Relaxed structures from a DFT study of these cases:
- an O vacancy with added H near the interface of amorphous Al2O3 on amorphous InGaZnO4
- an O vacancy near the interface of amorphous Al2O3 on amorphous InGaZnO4

They can include metastable forms and reference structures, such as a clean host or a free molecule. Learned potentials proposed many of the starting structures, and made any amorphous part.

A periodic cell (Al52Ga20HIn20O157Zn20, charge +1), relaxed in r2SCAN:
270
Lattice="11 0 0 0 11 0 0 0 25.6374" pbc="T T T"
O 7.596 9.479 0.215
O 0.307 9.922 0.241
Ga 8.312 3.775 0.314
In 2.593 3.962 0.475
O 5.699 7.174 0.63
Zn 7.003 0.261 0.714
Zn 3.587 0.554 0.716
In 9.435 9.108 1.044
Ga 5.705 5.297 1.063
O 8.953 5.363 1.09
In 3.58 7.514 1.116
O 1.404 7.73 1.139
O 5.888 3.254 1.155
In 10.942 6.166 1.165
O 3.853 5.379 1.331
O 3.06 2.227 1.633
O 9.117 2.695 1.597
O 3.346 9.83 1.622
O 0.415 0.99 1.743
Zn 0.022 2.918 1.65
Zn 1.47 9.652 1.866
O 0.917 4.528 2.178
O 5.817 0.342 2.33
O 8.773 10.656 2.403
O 9.629 7.572 2.535
Ga 5.789 2.167 2.567
O 6.375 5.58 2.859
Zn 8.419 5.861 2.949
Ga 10.34 0.344 3.07
O 4.217 7.707 3.129
Ga 2.783 2.086 3.434
Zn 8.835 2.932 3.483
O 0.367 9.77 3.497
In 4.224 9.918 3.537
O 1.041 6.793 3.735
O 7.146 2.163 3.825
O 4.543 2.77 3.819
Zn 4.907 4.763 3.929
Ga 1.309 4.947 3.963
Ga 10.698 8.026 3.985
In 7.314 10.957 4.052
O 2.849 0.419 4.155
O 1.558 3.073 4.346
O 9.324 4.594 4.272
In 5.967 7.337 4.298
Zn 2.837 7.198 4.401
O 6.02 9.379 4.358
O 10.06 1.504 4.467
O 3.153 5.252 4.595
O 7.866 6.948 5.001
Zn 1.552 10.245 5.052
O 2.954 8.933 5.218
Ga 5.602 2.499 5.433
O 8.658 10.11 5.444
O 6.097 4.294 5.525
Zn 0.01 3.054 5.62
O 6.178 0.809 5.699
O 10.603 8.213 5.781
O 0.771 5.001 5.895
In 8.195 5.051 5.943
O 4.943 6.924 6.144
In 9.676 0.573 6.442
In 2.663 4.187 6.423
O 3.977 2.484 6.475
In 8.58 8.314 6.596
O 0.729 10.815 6.737
Zn 0.226 6.628 6.763
O 9.635 2.641 7.012
Zn 2.583 1.042 7.064
O 1.349 2.589 7.142
In 3.845 8.408 7.071
O 9.323 6.366 7.334
Zn 5.602 5.541 7.359
O 3.94 10.566 7.449
In 6.162 10.923 7.523
O 1.719 7.752 7.681
O 6.792 8.913 7.692
O 7.332 4.553 7.811
Ga 0.718 9.331 7.879
O 8.232 0.523 8.016
O 3.945 4.639 8.08
O 5.958 1.92 8.377
In 7.952 2.638 8.441
Ga 4.357 2.811 8.351
O 10.007 8.985 8.508
In 0.103 2.796 8.792
Zn 8.528 5.627 8.98
O 3.132 1.536 9.084
O 4.103 8.537 9.185
O 5.855 6.295 9.271
Ga 3.538 10.475 9.343
O 1.7 9.931 9.405
O 9.42 3.911 9.522
Zn 2.253 7.707 9.713
In 6.358 8.322 9.695
O 1.549 3.815 9.95
O 10.314 1.214 10.039
In 8.518 10.789 10.03
Ga 10.004 8.018 10.117
Ga 4.651 5.266 10.19
O 5.169 10.837 10.182
O 4.586 3.364 10.303
O 8.372 7.099 10.272
O 0.466 6.949 10.393
Zn 5.726 1.677 10.512
O 7.643 1.816 10.565
Ga 2.76 2.632 10.703
Zn 0.674 10.989 10.726
O 3.097 6.216 10.793
O 10.211 9.527 11.319
In 9.159 2.945 11.406
In 1.081 5.208 11.432
O 2.079 1.071 11.483
O 3.252 9.119 11.754
Zn 7.559 6.279 11.945
O 5.374 5.762 11.982
Ga 4.182 7.324 12.013
Zn 4.886 10.227 12.044
O 5.807 8.41 12.06
O 10.9 3.475 12.269
O 8.178 4.535 12.374
O 3.025 3.301 12.565
O 4.68 1.053 12.758
Ga 9.903 8.904 13.03
Ga 2.774 1.45 13.147
O 8.348 7.833 13.145
Zn 4.477 4.438 13.183
Ga 2.388 9.057 13.376
O 0.771 5.434 13.521
O 3.236 7.24 13.549
O 0.643 8.276 13.497
O 7.924 1.927 13.673
Ga 6.043 1.713 13.804
Ga 6.715 8.498 13.757
O 6.016 3.562 13.948
O 1.988 10.872 13.947
Al 0.129 3.83 14.007
Al 7.822 3.93 13.98
H 0.769 1.323 14.081
O 6.452 10.258 14.165
O 1.115 2.215 14.264
Al 0.785 6.839 14.544
O 9.676 10.022 14.498
O 9.497 3.598 14.798
O 7.542 5.465 14.966
In 9.212 1.023 15.052
O 5.837 7.546 15.21
O 3.221 9.094 15.158
O 4.22 5.566 15.287
Al 3.714 7.367 15.325
O 10.281 7.128 15.443
O 5.478 1.374 15.577
O 2.029 6.633 15.735
O 3.159 3.267 15.791
Al 5.913 5.642 15.773
Al 2.14 10.338 15.751
Al 6.27 10.825 15.816
O 0.755 4.114 15.883
Al 9.97 8.896 15.894
Al 2.577 4.943 16.037
Al 8.715 6.419 15.973
Al 1.492 2.424 16.146
O 8.324 8.203 16.284
O 7.915 0.139 16.414
O 2.351 0.93 16.375
O 0.556 9.603 16.362
O 10.634 1.797 16.454
Al 4.687 2.704 16.498
Al 9.901 3.506 16.648
O 5.832 4.058 16.76
O 5.582 9.617 16.841
Al 6.655 8.153 16.921
O 9.031 5.066 17.106
O 8.152 2.709 17.199
O 6.801 6.331 17.309
O 4.014 7.514 17.297
Al 7.384 4.266 17.578
O 2.796 10.056 17.689
O 2.568 5.09 17.822
Al 7.936 1.104 17.902
Al 4.239 9.155 17.871
O 4.318 1.934 18.024
O 1.59 2.534 18.068
Al 1.026 9.511 18.11
Al 2.693 0.978 18.214
Al 2.776 6.758 18.337
O 10.381 3.453 18.475
O 1.433 7.858 18.537
O 6.494 0.472 18.674
Al 10.953 1.74 18.71
Al 1.242 4.236 18.707
O 6.863 8.432 18.703
O 10.287 9.052 18.652
O 0.956 0.167 18.832
O 9.392 0.785 18.824
O 0.202 5.669 18.917
Al 7.291 6.716 19.131
Al 9.534 4.974 19.241
O 7.567 4.658 19.294
O 9.027 6.752 19.305
Al 10.768 7.374 19.292
Al 5.144 1.435 19.541
O 4.617 9.239 19.637
Al 9.533 10.248 19.709
Al 6.43 9.878 19.814
O 3.376 0.776 19.937
O 3.506 6.662 19.957
O 6.009 6.304 20.292
O 1.953 4.181 20.382
O 0.522 1.883 20.466
O 6.058 2.728 20.47
O 8.033 10.143 20.534
Al 1.046 0.155 20.745
Al 6.207 4.552 20.779
Al 4.913 7.672 20.759
O 2.083 9.681 20.838
O 5.609 0.263 20.913
O 9.835 4.644 20.965
O 0.155 7.414 21.022
Al 3.798 10.332 21.007
Al 3.01 5.424 21.098
O 10.495 10.369 21.124
O 6.284 8.685 21.447
Al 1.357 2.952 21.529
O 4.446 4.514 21.628
Al 1.692 8.132 21.794
Al 6.653 1.59 21.851
Al 0.114 5.737 21.852
O 3.68 8.268 21.992
O 1.895 6.255 22.183
Al 7.63 9.573 22.165
O 8.31 2.304 22.268
O 7.234 4.831 22.283
Al 8.902 4.157 22.404
O 1.072 0.445 22.548
O 2.757 2.42 22.52
O 0.513 3.966 22.663
O 3.906 10.885 22.793
Al 4.203 3.336 22.927
Al 10.656 10.233 22.905
O 7.022 0.059 23.028
O 9.11 9.059 23.007
O 5.657 2.355 23.137
O 9.824 5.915 23.103
Al 2.53 0.828 23.341
O 0.811 8.838 23.286
O 5.059 6.431 23.508
Al 4.183 7.901 23.639
Al 6.611 5.752 23.681
Al 9.313 7.441 23.775
Al 5.388 10.815 23.781
Al 8.756 1.719 23.9
O 10.052 0.533 24.197
O 9.349 3.536 24.206
O 7.606 7.156 24.185
O 5.401 9.102 24.248
Al 0.128 3.948 24.35
O 4.107 3.483 24.684
O 2.868 8.029 24.774
O 2.187 0.534 24.996
Al 5.755 2.636 25.025
Al 1.084 8.393 25.029
O 6.722 4.606 25.064
O 5.226 0.811 25.249
O 7.541 1.946 25.19
O 1.013 5.176 25.216
O 10.294 7.668 25.236
Al 6.593 8.211 25.211
O 0.626 2.592 25.352
Al 0.484 0.758 25.524

A periodic cell (Al52Ga20HIn20O157Zn20, charge +1), relaxed in r2SCAN:
270
Lattice="11 0 0 0 11 0 0 0 25.6374" pbc="T T T"
O 7.588 9.49 0.207
O 0.303 9.933 0.236
Ga 8.306 3.775 0.319
In 2.583 3.957 0.473
Zn 7.004 0.271 0.725
Zn 3.586 0.561 0.707
O 5.709 7.178 0.653
In 9.426 9.121 1.038
Ga 5.691 5.293 1.073
O 8.958 5.358 1.099
In 3.576 7.513 1.094
O 1.398 7.738 1.144
O 5.869 3.245 1.168
In 10.943 6.171 1.183
O 3.839 5.382 1.316
O 3.05 2.228 1.634
O 9.09 2.689 1.611
Zn 10.993 2.915 1.643
O 3.339 9.828 1.594
O 0.399 0.991 1.744
Zn 1.463 9.666 1.861
O 0.905 4.504 2.189
O 5.797 0.337 2.334
O 8.748 10.666 2.401
O 9.602 7.583 2.525
Ga 5.776 2.163 2.587
O 6.353 5.556 2.875
Zn 8.408 5.859 2.948
Ga 10.315 0.351 3.07
O 4.204 7.698 3.107
Ga 2.765 2.076 3.43
Zn 8.812 2.92 3.499
O 0.343 9.771 3.481
In 4.218 9.91 3.505
O 0.98 6.764 3.724
O 7.13 2.135 3.849
O 4.522 2.745 3.847
Zn 4.893 4.738 3.961
Ga 1.271 4.917 3.973
Ga 10.666 8.035 3.974
O 2.834 0.399 4.117
In 7.287 10.946 4.071
O 9.291 4.588 4.274
Zn 2.788 7.184 4.322
In 5.948 7.321 4.276
O 1.561 3.047 4.395
O 5.996 9.363 4.357
O 10.051 1.503 4.483
O 3.122 5.246 4.583
O 7.85 6.941 4.981
Zn 1.538 10.256 5.022
O 2.916 8.912 5.157
O 8.658 10.099 5.424
Ga 5.55 2.453 5.481
O 6.055 4.248 5.556
O 6.149 0.772 5.741
Zn 0.004 3.025 5.666
O 10.583 8.213 5.771
O 0.742 4.964 5.896
In 8.148 5.046 5.932
O 4.954 6.888 6.133
In 2.65 4.156 6.403
In 9.64 0.566 6.453
O 3.922 2.425 6.524
In 8.551 8.31 6.581
Zn 0.186 6.604 6.718
O 0.72 10.826 6.711
O 9.63 2.633 7.048
In 3.814 8.378 6.984
Zn 2.53 1.007 7.111
O 1.351 2.591 7.248
O 9.298 6.36 7.314
Zn 5.559 5.512 7.394
O 3.859 10.529 7.426
O 1.687 7.728 7.601
In 6.101 10.906 7.592
O 6.783 8.888 7.697
O 7.317 4.555 7.813
Ga 0.706 9.313 7.808
O 8.182 0.52 8
O 3.888 4.615 8.066
O 5.896 1.929 8.399
In 7.908 2.635 8.426
Ga 4.283 2.794 8.411
O 9.997 9.013 8.447
In 0.067 2.827 8.855
Zn 8.53 5.62 8.965
O 4.037 8.423 9.098
O 3.166 1.43 9.264
O 5.833 6.246 9.319
Ga 3.547 10.343 9.322
O 1.678 9.886 9.38
O 9.391 3.929 9.587
Zn 2.23 7.645 9.587
In 6.284 8.294 9.665
O 5.327 10.577 9.933
O 10.256 1.238 10.047
In 8.479 10.799 10.023
O 1.52 3.772 10.117
Ga 9.999 8.071 10.053
O 8.389 7.134 10.222
O 4.513 3.37 10.324
Ga 4.646 5.235 10.273
O 0.436 6.955 10.292
Zn 5.684 1.568 10.507
O 7.593 1.83 10.469
Zn 0.61 10.939 10.645
Ga 2.786 2.566 10.823
O 3.064 6.254 10.775
O 10.258 9.509 11.296
In 9.012 2.896 11.434
In 1.165 5.353 11.398
O 1.66 1.241 11.594
O 3.386 9.172 11.757
H 0.429 2.551 12.021
Zn 7.937 6.362 11.96
Ga 4.215 7.293 12.026
O 5.889 8.301 12.025
Zn 5.08 10.184 11.991
O 5.219 5.654 12.058
O 5.159 1.058 12.334
O 10.854 3.291 12.323
O 8.339 4.603 12.436
O 3.045 3.098 12.708
Ga 9.996 8.938 13.02
O 8.446 7.856 13.162
Ga 2.191 1.504 13.336
Zn 4.461 4.335 13.3
O 0.707 8.245 13.437
Ga 2.464 9.064 13.358
O 8.123 1.95 13.548
O 0.674 5.401 13.45
O 3.225 7.248 13.532
Ga 6.213 1.696 13.656
Ga 6.765 8.447 13.745
O 6.126 3.537 13.915
Al 7.877 3.984 14.02
O 2.002 10.798 13.967
Al 0.125 3.826 14.134
O 6.5 10.207 14.105
O 0.837 2.192 14.388
Al 0.803 6.822 14.503
O 9.74 10.022 14.49
O 9.488 3.646 14.89
In 9.469 1.069 14.972
O 7.572 5.516 14.973
O 5.866 7.544 15.202
O 3.261 9.086 15.165
O 4.242 5.566 15.272
Al 3.721 7.363 15.319
O 5.51 1.367 15.41
O 10.313 7.137 15.421
O 2.044 6.613 15.692
Al 6.344 10.844 15.735
O 3.163 3.27 15.755
Al 5.934 5.669 15.773
Al 2.171 10.331 15.761
O 0.772 4.178 15.927
Al 10.003 8.904 15.892
Al 8.759 6.435 15.985
Al 1.448 2.436 16.148
Al 2.592 4.938 16.062
O 7.987 0.253 16.296
O 2.334 0.947 16.35
O 8.358 8.211 16.293
Al 4.724 2.681 16.392
O 0.583 9.604 16.365
O 10.623 1.842 16.61
Al 9.852 3.525 16.744
O 5.85 4.059 16.712
O 5.641 9.653 16.799
Al 6.68 8.167 16.917
O 9.029 5.112 17.156
O 8.151 2.772 17.273
O 6.786 6.341 17.326
O 4.034 7.538 17.284
Al 7.355 4.316 17.611
O 2.828 10.082 17.662
Al 7.98 1.118 17.849
O 2.591 5.123 17.834
Al 4.282 9.192 17.831
O 4.378 1.912 17.93
O 1.625 2.57 18.069
Al 1.052 9.537 18.111
Al 2.721 1.017 18.179
Al 2.803 6.79 18.346
O 10.401 3.495 18.528
O 1.462 7.89 18.544
O 6.545 0.479 18.639
O 10.308 9.074 18.645
Al 10.965 1.756 18.677
Al 1.248 4.267 18.71
O 6.87 8.453 18.696
O 0.985 0.189 18.824
O 9.404 0.79 18.822
O 0.211 5.712 18.911
Al 7.298 6.744 19.156
O 7.558 4.714 19.322
Al 9.544 5.021 19.258
O 9.035 6.796 19.333
Al 10.787 7.408 19.3
Al 5.19 1.465 19.48
O 4.629 9.273 19.615
Al 9.542 10.261 19.703
Al 6.448 9.905 19.799
O 3.424 0.834 19.886
O 3.515 6.685 19.963
O 6.009 6.345 20.316
O 6.063 2.761 20.449
O 1.95 4.213 20.389
O 0.532 1.899 20.454
O 8.047 10.144 20.532
Al 1.043 0.177 20.741
Al 6.207 4.585 20.791
Al 4.906 7.712 20.756
O 2.119 9.73 20.841
O 5.632 0.299 20.877
O 9.841 4.682 20.977
O 0.18 7.443 21.026
Al 3.827 10.411 20.965
Al 3.014 5.45 21.107
O 10.507 10.371 21.118
O 6.272 8.724 21.449
Al 1.353 2.971 21.523
O 4.449 4.538 21.635
Al 6.651 1.619 21.836
Al 1.716 8.162 21.799
Al 0.124 5.764 21.865
O 3.674 8.255 22.001
O 1.899 6.27 22.199
Al 7.632 9.591 22.162
O 8.311 2.323 22.262
O 7.236 4.849 22.296
Al 8.908 4.178 22.408
O 1.066 0.467 22.546
O 2.758 2.433 22.508
O 0.509 3.976 22.669
O 3.922 10.913 22.768
Al 4.201 3.349 22.925
Al 10.658 10.246 22.902
O 7.02 0.078 23.018
O 9.109 9.07 23.007
O 5.661 2.378 23.13
O 9.833 5.933 23.115
Al 2.533 0.84 23.329
O 0.818 8.86 23.287
O 5.057 6.429 23.555
Al 4.178 7.899 23.643
Al 6.611 5.755 23.701
Al 9.31 7.455 23.782
Al 5.391 10.819 23.775
Al 8.748 1.729 23.894
O 10.046 0.544 24.193
O 9.343 3.548 24.21
O 7.605 7.162 24.195
O 5.392 9.107 24.252
Al 0.121 3.96 24.354
O 4.1 3.479 24.684
O 2.858 8.033 24.77
O 2.186 0.548 24.986
Al 5.749 2.639 25.027
Al 1.076 8.401 25.03
O 6.717 4.606 25.083
O 5.224 0.816 25.242
O 7.536 1.954 25.19
O 1.005 5.181 25.231
O 10.292 7.678 25.24
Al 6.584 8.215 25.216
O 0.618 2.6 25.354
Al 0.481 0.765 25.516

A periodic cell (Al52Ga20HIn20O157Zn20, charge +1), relaxed in r2SCAN:
270
Lattice="11 0 0 0 11 0 0 0 25.6374" pbc="T T T"
O 7.593 9.497 0.193
O 0.297 9.928 0.226
Ga 8.306 3.777 0.32
In 2.583 3.954 0.48
Zn 7.013 0.276 0.722
Zn 3.586 0.548 0.69
O 5.708 7.189 0.654
In 9.423 9.114 1.04
Ga 5.692 5.299 1.074
O 8.961 5.356 1.103
In 3.572 7.514 1.094
O 1.393 7.736 1.138
O 5.869 3.242 1.161
In 10.945 6.166 1.184
O 3.84 5.384 1.311
O 3.06 2.211 1.626
O 9.088 2.683 1.607
Zn 10.993 2.904 1.644
O 3.334 9.824 1.595
O 0.396 0.98 1.736
Zn 1.456 9.664 1.854
O 0.916 4.494 2.173
O 5.801 0.326 2.326
O 8.743 10.659 2.398
O 9.602 7.578 2.527
Ga 5.767 2.151 2.572
O 6.352 5.555 2.873
Zn 8.407 5.855 2.955
Ga 10.314 0.34 3.067
O 4.203 7.687 3.109
Ga 2.773 2.057 3.422
Zn 8.805 2.908 3.497
O 0.341 9.759 3.478
In 4.208 9.892 3.51
O 0.973 6.739 3.712
O 7.117 2.13 3.841
O 4.526 2.735 3.842
Zn 4.897 4.73 3.962
Ga 1.275 4.893 3.968
Ga 10.669 8.021 3.978
O 2.839 0.388 4.133
In 7.288 10.935 4.075
O 9.293 4.575 4.268
Zn 2.782 7.159 4.313
In 5.948 7.315 4.291
O 1.546 3.023 4.352
O 5.987 9.36 4.367
O 10.033 1.484 4.479
O 3.124 5.222 4.589
O 7.853 6.928 4.983
Zn 1.532 10.239 5.026
O 2.896 8.881 5.156
O 8.659 10.072 5.426
Ga 5.588 2.447 5.461
O 6.072 4.248 5.549
Zn 0.009 2.987 5.644
O 6.208 0.781 5.77
O 10.594 8.19 5.777
O 0.752 4.933 5.888
In 8.157 5.027 5.934
O 4.952 6.862 6.14
In 2.662 4.136 6.418
In 9.633 0.539 6.463
O 3.97 2.428 6.515
In 8.558 8.289 6.593
Zn 0.191 6.564 6.718
O 0.704 10.787 6.71
O 9.638 2.602 7.044
In 3.785 8.333 6.989
Zn 2.565 0.986 7.07
O 1.362 2.546 7.171
O 9.304 6.337 7.307
Zn 5.575 5.485 7.398
O 3.879 10.487 7.383
O 1.675 7.669 7.616
In 6.117 10.885 7.607
O 6.792 8.866 7.706
O 7.331 4.533 7.821
Ga 0.688 9.26 7.79
O 8.198 0.496 8.033
O 3.906 4.581 8.102
Ga 4.316 2.75 8.41
O 5.934 1.901 8.453
In 7.945 2.623 8.464
O 9.988 8.969 8.464
In 0.108 2.776 8.815
Zn 8.565 5.595 8.964
O 3.149 1.395 9.15
O 4.015 8.397 9.1
O 5.79 6.206 9.321
Ga 3.517 10.336 9.272
O 1.667 9.824 9.35
O 9.452 3.92 9.555
Zn 2.185 7.602 9.633
In 6.24 8.24 9.643
O 5.294 10.57 9.912
O 10.301 1.201 10.039
O 1.56 3.729 10.017
Ga 9.982 8.038 10.077
In 8.491 10.81 10.068
Ga 4.549 5.195 10.221
O 8.349 7.119 10.212
O 4.501 3.302 10.35
O 0.387 6.896 10.354
Zn 5.761 1.568 10.544
O 7.68 1.864 10.532
Zn 0.609 10.874 10.63
Ga 2.745 2.497 10.761
O 2.989 6.189 10.8
In 9.2 2.91 11.438
In 1.032 5.197 11.436
O 10.239 9.463 11.354
O 1.895 0.993 11.489
O 3.316 9.096 11.734
Zn 7.924 6.31 11.929
Zn 4.976 10.137 11.88
O 5.165 5.609 12.03
Ga 4.137 7.218 12.055
O 5.82 8.29 12.098
O 10.915 3.529 12.322
O 5.293 0.947 12.358
O 8.249 4.553 12.406
O 2.951 3.054 12.662
Zn 4.461 4.169 13.122
Ga 9.987 8.829 13.064
Ga 1.981 1.513 13.226
O 8.437 7.775 13.195
Ga 2.442 9.078 13.36
O 8.155 1.96 13.621
O 0.728 5.502 13.576
O 3.194 7.269 13.59
O 0.678 8.301 13.563
Ga 6.272 1.663 13.679
Ga 6.729 8.378 13.753
O 6.094 3.502 13.924
O 1.907 10.813 13.945
Al 7.861 3.976 14.013
Al 0.102 3.901 14.083
O 6.926 10.121 14.279
O 0.706 2.183 14.396
H 8.505 10.012 14.498
Al 0.802 6.886 14.638
O 9.532 9.977 14.577
O 9.485 3.696 14.921
In 9.563 1.232 15.02
O 7.551 5.516 14.978
O 5.827 7.542 15.22
O 3.292 9.155 15.151
O 5.571 1.318 15.423
O 4.211 5.613 15.355
Al 3.727 7.408 15.351
O 10.322 7.198 15.593
O 3.162 3.292 15.741
Al 2.176 10.392 15.705
Al 5.904 5.643 15.771
O 2.053 6.695 15.82
Al 6.471 10.854 15.826
O 0.775 4.2 15.958
Al 8.737 6.453 15.983
Al 1.46 2.481 16.147
Al 2.613 4.975 16.074
O 2.337 0.989 16.333
Al 4.735 2.671 16.347
O 8.284 8.2 16.332
Al 9.972 8.901 16.263
O 0.591 9.691 16.318
O 8.112 0.298 16.367
O 10.66 1.896 16.681
O 5.865 4.031 16.691
Al 9.899 3.604 16.765
O 5.656 9.677 16.809
Al 6.603 8.131 16.93
O 9.026 5.159 17.18
O 8.184 2.825 17.302
O 6.738 6.312 17.345
O 4.053 7.604 17.312
Al 7.347 4.353 17.613
O 2.845 10.14 17.653
Al 4.293 9.254 17.843
Al 8.017 1.189 17.895
O 4.399 1.92 17.899
O 2.612 5.145 17.855
Al 1.105 9.602 18.049
O 1.653 2.596 18.087
Al 2.744 1.064 18.161
Al 2.784 6.835 18.318
O 10.221 9.098 18.392
O 1.439 7.96 18.53
O 6.567 0.508 18.621
O 10.429 3.542 18.552
Al 10.984 1.796 18.685
Al 1.26 4.301 18.708
O 6.829 8.444 18.703
O 0.971 0.199 18.82
O 9.423 0.842 18.868
O 0.217 5.755 18.872
Al 9.546 5.063 19.246
Al 7.285 6.749 19.17
O 7.559 4.756 19.331
O 9.034 6.847 19.329
Al 10.787 7.431 19.257
Al 5.207 1.499 19.459
O 4.626 9.322 19.621
Al 9.549 10.265 19.638
Al 6.452 9.918 19.792
O 3.437 0.881 19.87
O 3.487 6.729 19.949
O 5.991 6.363 20.332
O 6.069 2.791 20.436
O 1.932 4.246 20.393
O 0.542 1.904 20.458
O 8.068 10.125 20.495
Al 1.049 0.18 20.724
Al 4.893 7.741 20.747
Al 6.199 4.608 20.802
O 2.154 9.758 20.836
O 5.65 0.332 20.857
Al 3.844 10.468 20.949
O 9.843 4.721 20.96
O 0.193 7.48 20.979
O 10.539 10.301 21.046
Al 3.007 5.482 21.096
O 6.263 8.756 21.438
Al 1.346 2.995 21.52
O 4.432 4.553 21.63
Al 6.655 1.648 21.83
Al 0.118 5.797 21.846
Al 1.731 8.181 21.783
O 3.671 8.241 22.009
Al 7.636 9.606 22.14
O 1.882 6.289 22.19
O 8.318 2.343 22.252
O 7.239 4.863 22.297
Al 8.921 4.207 22.403
O 1.049 0.454 22.527
O 2.741 2.441 22.508
O 0.483 3.985 22.662
O 3.928 10.937 22.751
Al 4.188 3.362 22.924
Al 10.655 10.233 22.867
O 7.022 0.091 22.997
O 9.11 9.079 22.983
O 5.658 2.4 23.118
O 9.825 5.959 23.091
Al 2.518 0.838 23.314
O 0.815 8.856 23.271
O 5.054 6.425 23.572
Al 4.176 7.895 23.648
Al 6.612 5.761 23.707
Al 9.303 7.47 23.777
Al 5.395 10.824 23.763
Al 8.754 1.743 23.883
O 10.043 0.543 24.167
O 9.342 3.563 24.209
O 7.601 7.175 24.19
O 5.388 9.114 24.244
Al 0.123 3.955 24.353
O 4.093 3.481 24.682
O 2.854 8.038 24.77
O 2.18 0.537 24.97
Al 5.746 2.643 25.021
Al 1.071 8.4 25.021
O 6.719 4.614 25.087
O 5.226 0.82 25.229
O 7.537 1.959 25.177
O 1.006 5.179 25.224
O 10.288 7.679 25.232
Al 6.58 8.225 25.214
O 0.613 2.59 25.347
Al 0.474 0.757 25.505
